Relaxed structures from a DFT study of the reaction SiH2Cl2(g) → SiHCl2* + H* (dissociative adsorption; SiHCl2 goes to the Si atom and H to the Ga atom) at the two atoms of one dimer (bare Si and bare Ga) on clean Si(001)-2×1

They can include metastable forms and reference structures, such as a clean host or a free molecule. Learned potentials proposed many of the starting structures, and made any amorphous part.

A slab (Cl2GaH34Si112, net moment 1 μB), relaxed in r2SCAN+rVV10 with the first 64 atoms held:
149
Lattice="15.3748 0 0 0 15.3748 0 0 0 27.5" pbc="T T F"
H 1.922 0.789 6
H 5.766 0.789 6
H 9.609 0.789 6
H 13.453 0.789 6
H 1.922 3.055 6
H 5.766 3.055 6
H 9.609 3.055 6
H 13.453 3.055 6
H 1.922 4.633 6
H 5.766 4.633 6
H 9.609 4.633 6
H 13.453 4.633 6
H 1.922 6.899 6
H 5.766 6.899 6
H 9.609 6.899 6
H 13.453 6.899 6
H 1.922 8.476 6
H 5.766 8.476 6
H 9.609 8.476 6
H 13.453 8.476 6
H 1.922 10.742 6
H 5.766 10.742 6
H 9.609 10.742 6
H 13.453 10.742 6
H 1.922 12.32 6
H 5.766 12.32 6
H 9.609 12.32 6
H 13.453 12.32 6
H 1.922 14.586 6
H 5.766 14.586 6
H 9.609 14.586 6
H 13.453 14.586 6
Si 1.922 1.922 6.968
Si 5.766 1.922 6.968
Si 9.609 1.922 6.968
Si 13.453 1.922 6.968
Si 1.922 5.766 6.968
Si 5.766 5.766 6.968
Si 9.609 5.766 6.968
Si 13.453 5.766 6.968
Si 1.922 9.609 6.968
Si 5.766 9.609 6.968
Si 9.609 9.609 6.968
Si 13.453 9.609 6.968
Si 1.922 13.453 6.968
Si 5.766 13.453 6.968
Si 9.609 13.453 6.968
Si 13.453 13.453 6.968
Si 0 1.922 8.327
Si 3.844 1.922 8.327
Si 7.687 1.922 8.327
Si 11.531 1.922 8.327
Si 0 5.766 8.327
Si 3.844 5.766 8.327
Si 7.687 5.766 8.327
Si 11.531 5.766 8.327
Si 0 9.609 8.327
Si 3.844 9.609 8.327
Si 7.687 9.609 8.327
Si 11.531 9.609 8.327
Si 0 13.453 8.327
Si 3.844 13.453 8.327
Si 7.687 13.453 8.327
Si 11.531 13.453 8.327
Si 3.909 0 9.68
Si 7.674 0 9.685
Si 11.598 0 9.681
Si 15.359 0 9.686
Si 3.862 3.841 9.681
Si 7.635 3.845 9.69
Si 11.542 3.843 9.69
Si 15.318 3.838 9.673
Si 3.906 7.688 9.681
Si 7.666 7.686 9.688
Si 11.579 7.687 9.688
Si 15.353 7.687 9.686
Si 3.861 11.533 9.681
Si 7.633 11.53 9.688
Si 11.542 11.531 9.688
Si 15.318 11.537 9.672
Si 1.955 0 10.94
Si 9.646 -0.001 10.94
Si 1.893 3.842 10.935
Si 1.95 7.689 10.939
Si 1.892 11.533 10.936
Si 9.583 3.856 10.973
Si 9.626 7.684 10.961
Si 9.581 11.516 10.967
Si 5.794 0 11.138
Si 13.483 0.001 11.143
Si 5.737 3.841 11.135
Si 13.435 3.826 11.121
Si 5.786 7.688 11.142
Si 13.47 7.688 11.139
Si 5.735 11.534 11.134
Si 13.435 11.549 11.119
Si 1.923 1.923 12.266
Si 9.611 1.914 12.279
Si 1.922 5.764 12.261
Si 9.582 5.78 12.313
Si 1.919 9.612 12.264
Si 9.576 9.591 12.302
Si 1.922 13.452 12.265
Si 9.611 13.455 12.274
Si 5.763 1.92 12.544
Si 13.478 5.74 12.515
Si 5.759 5.756 12.541
Si 5.759 9.62 12.54
Si 13.476 9.636 12.514
Si 5.763 13.455 12.543
Si 13.45 1.919 12.555
Si 13.452 13.455 12.553
Si 3.738 1.818 13.802
Si 11.428 1.779 13.824
Si 0.107 2.029 13.801
Si 7.784 2.017 13.806
Si 0.11 5.649 13.793
Si 7.762 5.71 13.816
Si 11.481 5.727 13.782
Si 3.736 5.871 13.792
Si 3.735 9.507 13.793
Si 11.469 9.648 13.763
Si 0.105 9.727 13.798
Si 7.762 9.671 13.814
Si 0.107 13.347 13.802
Si 7.786 13.357 13.802
Si 3.738 13.56 13.801
Si 11.428 13.594 13.817
Si 0.995 0.001 14.533
Si 8.673 -0.001 14.546
Si 2.851 3.846 14.535
Si 10.491 3.775 14.514
Si 0.978 7.688 14.522
Si 2.852 11.532 14.535
Si 10.491 11.601 14.508
Ga 10.601 7.688 14.811
Si 8.201 7.691 14.993
Si 8.281 3.851 15.231
Si 3.201 7.689 15.243
Si 8.276 11.528 15.239
Si 3.219 0.001 15.258
Si 0.626 3.842 15.263
Si 0.626 11.535 15.265
Si 10.899 15.37 15.297
Cl 11.739 7.7 17.317
Cl 12.262 11.014 17.387
H 9.684 9.708 17.467
Si 11.032 9.522 18.028
H 11.096 9.44 19.495

A slab (Cl2GaH34Si112, net moment 1 μB), relaxed in r2SCAN+rVV10 with the first 64 atoms held:
149
Lattice="15.3748 0 0 0 15.3748 0 0 0 27.5" pbc="T T F"
H 1.922 0.789 6
H 5.766 0.789 6
H 9.609 0.789 6
H 13.453 0.789 6
H 1.922 3.055 6
H 5.766 3.055 6
H 9.609 3.055 6
H 13.453 3.055 6
H 1.922 4.633 6
H 5.766 4.633 6
H 9.609 4.633 6
H 13.453 4.633 6
H 1.922 6.899 6
H 5.766 6.899 6
H 9.609 6.899 6
H 13.453 6.899 6
H 1.922 8.476 6
H 5.766 8.476 6
H 9.609 8.476 6
H 13.453 8.476 6
H 1.922 10.742 6
H 5.766 10.742 6
H 9.609 10.742 6
H 13.453 10.742 6
H 1.922 12.32 6
H 5.766 12.32 6
H 9.609 12.32 6
H 13.453 12.32 6
H 1.922 14.586 6
H 5.766 14.586 6
H 9.609 14.586 6
H 13.453 14.586 6
Si 1.922 1.922 6.968
Si 5.766 1.922 6.968
Si 9.609 1.922 6.968
Si 13.453 1.922 6.968
Si 1.922 5.766 6.968
Si 5.766 5.766 6.968
Si 9.609 5.766 6.968
Si 13.453 5.766 6.968
Si 1.922 9.609 6.968
Si 5.766 9.609 6.968
Si 9.609 9.609 6.968
Si 13.453 9.609 6.968
Si 1.922 13.453 6.968
Si 5.766 13.453 6.968
Si 9.609 13.453 6.968
Si 13.453 13.453 6.968
Si 0 1.922 8.327
Si 3.844 1.922 8.327
Si 7.687 1.922 8.327
Si 11.531 1.922 8.327
Si 0 5.766 8.327
Si 3.844 5.766 8.327
Si 7.687 5.766 8.327
Si 11.531 5.766 8.327
Si 0 9.609 8.327
Si 3.844 9.609 8.327
Si 7.687 9.609 8.327
Si 11.531 9.609 8.327
Si 0 13.453 8.327
Si 3.844 13.453 8.327
Si 7.687 13.453 8.327
Si 11.531 13.453 8.327
Si 3.908 0 9.681
Si 7.673 0 9.687
Si 11.599 0 9.68
Si 15.36 0 9.686
Si 3.862 3.841 9.681
Si 7.633 3.845 9.69
Si 11.541 3.844 9.689
Si 15.318 3.839 9.673
Si 3.906 7.687 9.679
Si 7.666 7.687 9.688
Si 11.578 7.687 9.688
Si 15.354 7.687 9.685
Si 3.862 11.534 9.681
Si 7.633 11.53 9.689
Si 11.542 11.531 9.689
Si 15.318 11.536 9.673
Si 1.955 0.001 10.942
Si 1.893 3.84 10.935
Si 1.951 7.688 10.936
Si 1.893 11.536 10.935
Si 9.646 15.373 10.938
Si 9.581 3.854 10.972
Si 9.626 7.685 10.96
Si 9.581 11.518 10.971
Si 5.793 0 11.141
Si 13.483 0 11.142
Si 5.735 3.837 11.136
Si 13.434 3.828 11.12
Si 5.785 7.687 11.142
Si 13.47 7.688 11.137
Si 5.736 11.538 11.135
Si 13.435 11.548 11.12
Si 1.919 1.923 12.269
Si 9.612 1.913 12.278
Si 1.923 5.763 12.257
Si 9.579 5.78 12.31
Si 1.923 9.614 12.258
Si 9.578 9.591 12.305
Si 1.92 13.453 12.268
Si 9.613 13.457 12.278
Si 13.451 1.921 12.55
Si 13.477 5.743 12.514
Si 5.755 5.753 12.539
Si 5.756 9.622 12.537
Si 13.478 9.633 12.514
Si 5.761 1.918 12.551
Si 5.763 13.457 12.551
Si 13.452 13.454 12.551
Si 3.733 1.817 13.808
Si 11.432 1.78 13.819
Si 0.102 2.032 13.803
Si 7.788 2.011 13.808
Si 0.111 5.651 13.789
Si 7.757 5.701 13.813
Si 11.478 5.727 13.78
Si 3.733 5.868 13.792
Si 3.735 9.508 13.791
Si 11.474 9.647 13.773
Si 0.112 9.727 13.79
Si 7.757 9.673 13.811
Si 0.104 13.345 13.803
Si 7.789 13.361 13.809
Si 3.735 13.563 13.806
Si 11.432 13.593 13.821
Si 0.981 0.002 14.538
Si 2.841 3.845 14.536
Si 10.495 3.773 14.514
Si 0.99 7.689 14.509
Si 2.846 11.534 14.531
Si 10.495 11.6 14.517
Si 8.692 -0.001 14.553
Ga 10.559 7.687 14.79
Si 8.169 7.688 14.989
Si 8.285 3.847 15.23
Si 3.207 7.689 15.243
Si 8.284 11.525 15.233
Si 3.204 0.002 15.262
Si 10.92 0 15.302
Si 0.615 3.847 15.267
Si 0.625 11.532 15.265
H 13.65 7.78 15.806
H 11.345 7.721 16.673
Si 12.794 8.01 16.982
Cl 12.908 9.948 17.567
Cl 13.32 6.737 18.469

A slab (Cl2GaH34Si112, net moment 1 μB), relaxed in r2SCAN+rVV10 with the first 64 atoms held:
149
Lattice="15.3748 0 0 0 15.3748 0 0 0 27.5" pbc="T T F"
H 1.922 0.789 6
H 5.766 0.789 6
H 9.609 0.789 6
H 13.453 0.789 6
H 1.922 3.055 6
H 5.766 3.055 6
H 9.609 3.055 6
H 13.453 3.055 6
H 1.922 4.633 6
H 5.766 4.633 6
H 9.609 4.633 6
H 13.453 4.633 6
H 1.922 6.899 6
H 5.766 6.899 6
H 9.609 6.899 6
H 13.453 6.899 6
H 1.922 8.476 6
H 5.766 8.476 6
H 9.609 8.476 6
H 13.453 8.476 6
H 1.922 10.742 6
H 5.766 10.742 6
H 9.609 10.742 6
H 13.453 10.742 6
H 1.922 12.32 6
H 5.766 12.32 6
H 9.609 12.32 6
H 13.453 12.32 6
H 1.922 14.586 6
H 5.766 14.586 6
H 9.609 14.586 6
H 13.453 14.586 6
Si 1.922 1.922 6.968
Si 5.766 1.922 6.968
Si 9.609 1.922 6.968
Si 13.453 1.922 6.968
Si 1.922 5.766 6.968
Si 5.766 5.766 6.968
Si 9.609 5.766 6.968
Si 13.453 5.766 6.968
Si 1.922 9.609 6.968
Si 5.766 9.609 6.968
Si 9.609 9.609 6.968
Si 13.453 9.609 6.968
Si 1.922 13.453 6.968
Si 5.766 13.453 6.968
Si 9.609 13.453 6.968
Si 13.453 13.453 6.968
Si 0 1.922 8.327
Si 3.844 1.922 8.327
Si 7.687 1.922 8.327
Si 11.531 1.922 8.327
Si 0 5.766 8.327
Si 3.844 5.766 8.327
Si 7.687 5.766 8.327
Si 11.531 5.766 8.327
Si 0 9.609 8.327
Si 3.844 9.609 8.327
Si 7.687 9.609 8.327
Si 11.531 9.609 8.327
Si 0 13.453 8.327
Si 3.844 13.453 8.327
Si 7.687 13.453 8.327
Si 11.531 13.453 8.327
Si 3.898 0.001 9.678
Si 7.666 0.003 9.68
Si 11.594 0.001 9.681
Si 15.357 0.001 9.687
Si 3.863 3.841 9.682
Si 7.634 3.846 9.689
Si 11.544 3.844 9.689
Si 15.324 3.838 9.672
Si 3.898 7.686 9.677
Si 7.667 7.687 9.687
Si 11.575 7.688 9.692
Si 15.348 7.686 9.685
Si 3.863 11.533 9.682
Si 7.649 11.528 9.695
Si 11.549 11.529 9.69
Si 15.318 11.536 9.673
Si 9.635 0.008 10.932
Si 1.897 3.842 10.94
Si 1.943 7.688 10.937
Si 1.893 11.538 10.934
Si 1.95 15.372 10.946
Si 9.583 3.86 10.97
Si 9.621 7.693 10.968
Si 9.6 11.517 10.985
Si 5.783 0.007 11.128
Si 5.738 3.838 11.136
Si 13.441 3.823 11.117
Si 5.78 7.679 11.13
Si 13.468 7.687 11.141
Si 5.745 11.536 11.129
Si 13.439 11.547 11.126
Si 13.481 15.372 11.143
Si 1.924 1.922 12.269
Si 9.613 1.92 12.28
Si 1.926 5.767 12.263
Si 9.584 5.785 12.309
Si 1.915 9.613 12.252
Si 9.631 9.595 12.335
Si 1.921 13.451 12.273
Si 9.646 13.469 12.264
Si 5.761 1.917 12.548
Si 13.486 5.735 12.509
Si 5.759 5.754 12.54
Si 5.739 9.612 12.521
Si 13.488 9.629 12.523
Si 5.736 13.464 12.528
Si 13.456 1.919 12.551
Si 13.456 13.458 12.558
Si 7.774 13.459 13.746
Si 3.738 1.808 13.808
Si 11.437 1.782 13.823
Si 0.111 2.02 13.803
Si 7.784 2.028 13.812
Si 0.114 5.65 13.796
Si 7.762 5.699 13.812
Si 11.491 5.696 13.775
Si 3.74 5.868 13.795
Si 3.715 9.512 13.765
Si 7.742 9.566 13.788
Si 0.116 9.74 13.795
Si 11.509 9.654 13.812
Si 0.108 13.331 13.809
Si 3.722 13.547 13.801
Si 11.422 13.576 13.801
Si 2.855 3.84 14.538
Si 10.48 3.764 14.51
Si 0.971 7.697 14.516
Si 0.993 15.36 14.533
Si 8.73 0.044 14.556
Ga 10.601 7.673 14.737
Si 2.901 11.522 14.655
Si 8.477 11.525 14.832
Si 10.784 11.594 14.838
Si 8.213 7.648 15.032
Si 8.269 3.854 15.245
Si 3.2 7.698 15.226
Si 0.632 3.839 15.258
Si 0.607 11.53 15.302
Si 3.215 15.364 15.258
Si 10.95 15.365 15.291
H 5.794 9.642 15.917
Cl 3.928 11.448 17.153
Si 5.401 9.968 17.295
H 4.836 8.869 18.087
Cl 6.988 10.772 18.285
